Relaxed structures from a DFT study of COS adsorbed on Si(100)-(2×1), with one OH and one H on each dimer, and every OH on the same side of the row

They can include metastable forms and reference structures, such as a clean host or a free molecule. Learned potentials proposed many of the starting structures, and made any amorphous part.

A slab (CH24O5SSi56), relaxed in r2SCAN+rVV10 with the first 32 atoms held:
87
Lattice="10.8715 0 0 0 10.8715 0 0 0 28" pbc="T T F"
H 0.806 0.806 5.006
H 6.239 0.804 5
H 1.912 1.912 5.006
H 7.35 1.914 5
H 3.524 3.524 5.006
H 8.957 3.522 5
H 4.63 4.63 5.006
H 10.068 4.632 5
H 0.804 6.239 5
H 6.242 6.242 5.006
H 7.348 7.348 5.006
H 1.914 7.35 5
H 3.522 8.957 5
H 8.959 8.959 5.006
H 4.632 10.068 5
H 10.066 10.066 5.006
Si 0 0 5.928
Si 5.436 0 5.928
Si 2.718 2.718 5.928
Si 8.154 2.718 5.928
Si 0 5.436 5.928
Si 5.436 5.436 5.928
Si 2.718 8.154 5.928
Si 8.154 8.154 5.928
Si 4.077 1.359 7.287
Si 9.513 1.359 7.287
Si 1.359 4.077 7.287
Si 6.795 4.077 7.287
Si 4.077 6.795 7.287
Si 9.513 6.795 7.287
Si 1.359 9.513 7.287
Si 6.795 9.513 7.287
Si 8.132 0.024 8.643
Si 5.459 2.702 8.644
Si 10.848 2.74 8.643
Si 8.172 5.412 8.644
Si 2.696 5.459 8.645
Si 0.027 8.134 8.643
Si 5.412 8.175 8.644
Si 2.737 10.846 8.644
Si 1.353 1.354 9.921
Si 4.08 4.085 9.926
Si 6.786 6.787 9.923
Si 9.52 9.518 9.917
Si 6.798 1.366 10.077
Si 9.511 4.076 10.079
Si 1.364 6.799 10.082
Si 4.072 9.507 10.08
Si 2.735 2.698 11.226
Si 8.178 8.131 11.216
Si 5.43 5.44 11.267
Si 0.001 10.868 11.256
Si 8.158 2.717 11.485
Si 0.005 5.434 11.468
Si 2.725 8.147 11.494
Si 5.438 10.87 11.46
Si 9.578 1.287 12.75
Si 4.016 1.417 12.723
Si 1.434 3.99 12.688
Si 6.729 4.146 12.736
Si 9.451 6.857 12.725
Si 6.876 9.428 12.666
Si 1.293 9.58 12.735
Si 4.139 6.721 12.779
Si 2.22 0.504 13.941
Si 0.511 2.223 13.947
Si 4.939 3.207 13.939
Si 7.653 5.945 13.94
Si 5.955 7.68 13.945
Si 10.367 8.654 13.94
Si 8.631 10.342 13.931
Si 3.198 4.888 13.956
H 2.59 0.143 15.344
H 5.299 2.828 15.339
H 8.039 5.574 15.336
H 10.72 8.288 15.346
O 0.047 2.671 15.481
O 2.603 5.164 15.488
O 5.542 8.202 15.473
O 8.028 10.662 15.457
H 6.081 8.932 15.801
H 0.599 3.349 15.886
H 8.562 0.361 16.017
H 3.256 5.457 16.133
O 5.246 5.529 16.933
C 6.067 6.121 17.502
S 7.173 6.885 18.28

A slab (CH24O5SSi56), relaxed in r2SCAN+rVV10 with the first 32 atoms held:
87
Lattice="10.8715 0 0 0 10.8715 0 0 0 28" pbc="T T F"
H 0.806 0.806 5.006
H 6.239 0.804 5
H 1.912 1.912 5.006
H 7.35 1.914 5
H 3.524 3.524 5.006
H 8.957 3.522 5
H 4.63 4.63 5.006
H 10.068 4.632 5
H 0.804 6.239 5
H 6.242 6.242 5.006
H 7.348 7.348 5.006
H 1.914 7.35 5
H 3.522 8.957 5
H 8.959 8.959 5.006
H 4.632 10.068 5
H 10.066 10.066 5.006
Si 0 0 5.928
Si 5.436 0 5.928
Si 2.718 2.718 5.928
Si 8.154 2.718 5.928
Si 0 5.436 5.928
Si 5.436 5.436 5.928
Si 2.718 8.154 5.928
Si 8.154 8.154 5.928
Si 4.077 1.359 7.287
Si 9.513 1.359 7.287
Si 1.359 4.077 7.287
Si 6.795 4.077 7.287
Si 4.077 6.795 7.287
Si 9.513 6.795 7.287
Si 1.359 9.513 7.287
Si 6.795 9.513 7.287
Si 8.132 0.024 8.643
Si 5.459 2.703 8.644
Si 10.848 2.74 8.644
Si 8.17 5.411 8.644
Si 2.697 5.46 8.645
Si 0.028 8.134 8.642
Si 5.412 8.176 8.644
Si 2.736 10.845 8.643
Si 1.352 1.351 9.92
Si 4.082 4.087 9.927
Si 6.782 6.787 9.925
Si 9.521 9.518 9.918
Si 6.798 1.366 10.077
Si 9.508 4.075 10.078
Si 1.366 6.801 10.082
Si 4.072 9.508 10.081
Si 2.738 2.693 11.218
Si 8.178 8.129 11.213
Si 5.428 5.442 11.275
Si 0 10.869 11.26
Si 5.437 0.001 11.46
Si 8.156 2.718 11.487
Si 0.005 5.433 11.462
Si 2.725 8.149 11.498
Si 4.017 1.421 12.725
Si 1.437 3.986 12.671
Si 6.728 4.145 12.741
Si 9.452 6.854 12.72
Si 6.876 9.426 12.66
Si 1.296 9.583 12.741
Si 9.576 1.29 12.755
Si 4.137 6.728 12.792
Si 2.219 0.513 13.942
Si 0.511 2.232 13.944
Si 4.933 3.214 13.945
Si 7.661 5.941 13.944
Si 5.972 7.676 13.947
Si 10.365 8.653 13.932
Si 8.628 10.339 13.929
Si 3.185 4.891 13.953
H 2.59 0.165 15.346
H 5.29 2.839 15.346
H 8.035 5.586 15.346
H 10.701 8.283 15.339
O 0.055 2.687 15.476
O 2.563 5.147 15.476
O 5.588 8.197 15.484
O 8.013 10.634 15.454
H 6.18 8.878 15.828
H 0.61 3.364 15.881
H 8.552 0.297 16.045
H 2.916 5.885 15.988
S 2.961 8.197 16.868
C 1.578 7.978 17.567
O 0.558 7.819 18.088

A slab (CH24O5SSi56), relaxed in r2SCAN+rVV10 with the first 32 atoms held:
87
Lattice="10.8715 0 0 0 10.8715 0 0 0 28" pbc="T T F"
H 0.806 0.806 5.006
H 6.239 0.804 5
H 1.912 1.912 5.006
H 7.35 1.914 5
H 3.524 3.524 5.006
H 8.957 3.522 5
H 4.63 4.63 5.006
H 10.068 4.632 5
H 0.804 6.239 5
H 6.242 6.242 5.006
H 7.348 7.348 5.006
H 1.914 7.35 5
H 3.522 8.957 5
H 8.959 8.959 5.006
H 4.632 10.068 5
H 10.066 10.066 5.006
Si 0 0 5.928
Si 5.436 0 5.928
Si 2.718 2.718 5.928
Si 8.154 2.718 5.928
Si 0 5.436 5.928
Si 5.436 5.436 5.928
Si 2.718 8.154 5.928
Si 8.154 8.154 5.928
Si 4.077 1.359 7.287
Si 9.513 1.359 7.287
Si 1.359 4.077 7.287
Si 6.795 4.077 7.287
Si 4.077 6.795 7.287
Si 9.513 6.795 7.287
Si 1.359 9.513 7.287
Si 6.795 9.513 7.287
Si 8.133 0.023 8.644
Si 5.458 2.7 8.644
Si 10.849 2.739 8.644
Si 8.173 5.413 8.643
Si 2.696 5.46 8.644
Si 0.025 8.133 8.643
Si 5.411 8.177 8.644
Si 2.737 10.848 8.644
Si 1.355 1.354 9.924
Si 4.078 4.082 9.924
Si 6.787 6.79 9.921
Si 9.518 9.515 9.92
Si 6.797 1.363 10.077
Si 9.512 4.076 10.078
Si 1.364 6.799 10.081
Si 4.073 9.511 10.08
Si 2.731 2.703 11.232
Si 8.168 8.136 11.223
Si 5.437 5.433 11.257
Si 0.007 10.862 11.255
Si 5.438 -0.001 11.467
Si 8.157 2.716 11.48
Si 0.007 5.433 11.468
Si 2.724 8.15 11.491
Si 9.579 1.284 12.736
Si 4.016 1.423 12.726
Si 1.434 3.994 12.7
Si 6.731 4.141 12.734
Si 9.449 6.856 12.718
Si 6.87 9.429 12.687
Si 1.296 9.576 12.746
Si 4.146 6.722 12.756
Si 2.219 0.512 13.941
Si 0.501 2.22 13.945
Si 4.937 3.216 13.943
Si 7.66 5.936 13.937
Si 5.958 7.657 13.945
Si 10.357 8.653 13.934
Si 8.634 10.352 13.935
Si 3.204 4.909 13.95
H 2.594 0.172 15.347
H 5.298 2.844 15.345
H 8.032 5.578 15.34
H 10.682 8.275 15.342
O 0.006 2.635 15.478
O 2.63 5.237 15.479
O 5.514 8.107 15.485
O 8.058 10.689 15.462
H 0.559 3.279 15.932
H 6.061 8.789 15.891
H 8.592 0.405 16.006
H 3.118 5.885 15.999
S 2.288 8.249 17.026
C 3.521 9.134 17.381
O 4.421 9.808 17.651

A slab (CH24O5SSi56), relaxed in r2SCAN+rVV10 with the first 32 atoms held:
87
Lattice="10.8715 0 0 0 10.8715 0 0 0 28" pbc="T T F"
H 0.806 0.806 5.006
H 6.239 0.804 5
H 1.912 1.912 5.006
H 7.35 1.914 5
H 3.524 3.524 5.006
H 8.957 3.522 5
H 4.63 4.63 5.006
H 10.068 4.632 5
H 0.804 6.239 5
H 6.242 6.242 5.006
H 7.348 7.348 5.006
H 1.914 7.35 5
H 3.522 8.957 5
H 8.959 8.959 5.006
H 4.632 10.068 5
H 10.066 10.066 5.006
Si 0 0 5.928
Si 5.436 0 5.928
Si 2.718 2.718 5.928
Si 8.154 2.718 5.928
Si 0 5.436 5.928
Si 5.436 5.436 5.928
Si 2.718 8.154 5.928
Si 8.154 8.154 5.928
Si 4.077 1.359 7.287
Si 9.513 1.359 7.287
Si 1.359 4.077 7.287
Si 6.795 4.077 7.287
Si 4.077 6.795 7.287
Si 9.513 6.795 7.287
Si 1.359 9.513 7.287
Si 6.795 9.513 7.287
Si 8.132 0.024 8.643
Si 5.458 2.702 8.644
Si 10.848 2.74 8.644
Si 8.171 5.412 8.644
Si 2.696 5.46 8.644
Si 0.028 8.133 8.642
Si 5.412 8.175 8.644
Si 2.737 10.846 8.643
Si 1.353 1.353 9.921
Si 4.08 4.086 9.927
Si 6.785 6.787 9.924
Si 9.519 9.516 9.917
Si 6.797 1.365 10.076
Si 9.509 4.076 10.079
Si 1.365 6.798 10.082
Si 4.072 9.507 10.081
Si 2.734 2.699 11.225
Si 8.176 8.132 11.217
Si 5.431 5.44 11.269
Si 0.002 10.866 11.255
Si 8.154 2.717 11.484
Si 0.006 5.432 11.467
Si 2.725 8.146 11.496
Si 5.438 10.87 11.461
Si 9.577 1.288 12.744
Si 4.016 1.42 12.724
Si 1.44 3.993 12.688
Si 6.726 4.143 12.739
Si 9.451 6.854 12.722
Si 6.875 9.427 12.669
Si 1.292 9.576 12.738
Si 4.143 6.726 12.782
Si 2.215 0.509 13.932
Si 0.507 2.226 13.939
Si 4.934 3.209 13.947
Si 7.659 5.939 13.942
Si 10.361 8.654 13.938
Si 8.63 10.346 13.929
Si 3.203 4.899 13.964
Si 5.968 7.672 13.95
H 2.581 0.165 15.34
H 5.296 2.832 15.347
H 8.033 5.581 15.344
H 10.701 8.29 15.347
O 0.034 2.655 15.477
O 2.689 5.181 15.519
O 5.576 8.179 15.488
O 8.034 10.665 15.457
H 2.692 6.099 15.812
H 6.161 8.858 15.843
H 0.595 3.308 15.909
H 8.566 0.372 16.011
O 2.623 8.053 16.187
C 3.131 8.751 16.965
S 3.774 9.691 18.019

A slab (CH24O5SSi56), relaxed in r2SCAN+rVV10 with the first 32 atoms held:
87
Lattice="10.8715 0 0 0 10.8715 0 0 0 28" pbc="T T F"
H 0.806 0.806 5.006
H 6.239 0.804 5
H 1.912 1.912 5.006
H 7.35 1.914 5
H 3.524 3.524 5.006
H 8.957 3.522 5
H 4.63 4.63 5.006
H 10.068 4.632 5
H 0.804 6.239 5
H 6.242 6.242 5.006
H 7.348 7.348 5.006
H 1.914 7.35 5
H 3.522 8.957 5
H 8.959 8.959 5.006
H 4.632 10.068 5
H 10.066 10.066 5.006
Si 0 0 5.928
Si 5.436 0 5.928
Si 2.718 2.718 5.928
Si 8.154 2.718 5.928
Si 0 5.436 5.928
Si 5.436 5.436 5.928
Si 2.718 8.154 5.928
Si 8.154 8.154 5.928
Si 4.077 1.359 7.287
Si 9.513 1.359 7.287
Si 1.359 4.077 7.287
Si 6.795 4.077 7.287
Si 4.077 6.795 7.287
Si 9.513 6.795 7.287
Si 1.359 9.513 7.287
Si 6.795 9.513 7.287
Si 2.729 0.003 8.636
Si 8.131 0.024 8.64
Si 5.458 2.697 8.647
Si 10.863 2.738 8.65
Si 8.168 5.416 8.648
Si 2.693 5.457 8.645
Si 0.02 8.131 8.641
Si 5.426 8.152 8.642
Si 4.072 4.076 9.929
Si 9.507 9.511 9.917
Si 1.378 1.383 9.964
Si 6.778 6.762 9.965
Si 4.079 9.521 10.013
Si 6.806 1.367 10.078
Si 9.518 4.08 10.063
Si 1.35 6.788 10.076
Si 10.864 0.004 11.235
Si 8.168 8.13 11.242
Si 2.76 2.741 11.31
Si 5.403 5.391 11.306
Si 2.714 8.201 11.402
Si 5.447 10.832 11.421
Si 8.176 2.733 11.473
Si 10.862 5.421 11.483
Si 4.038 1.342 12.711
Si 9.59 1.295 12.734
Si 4.129 6.825 12.67
Si 9.436 6.846 12.747
Si 6.878 9.441 12.699
Si 1.279 9.572 12.69
Si 1.406 4.002 12.772
Si 6.741 4.112 12.774
Si 2.23 0.448 13.933
Si 5.92 7.686 13.943
Si 10.37 8.654 13.926
Si 8.66 10.358 13.932
Si 0.519 2.165 13.989
Si 2.768 5.481 13.998
Si 7.626 5.951 13.968
Si 5.476 2.606 14.086
H 6.34 1.675 14.86
O 3.947 4.696 14.899
O 1.755 6.308 14.989
H 2.57 0.002 15.314
C 4.234 3.442 15.254
H 10.717 8.354 15.345
H 7.989 5.612 15.377
O 5.378 8.123 15.449
O 0.009 2.473 15.538
H 2.128 7.019 15.52
O 8.146 10.688 15.482
H 5.92 8.757 15.929
H 8.697 0.418 15.992
H 0.695 2.819 16.125
S 3.476 2.657 16.473
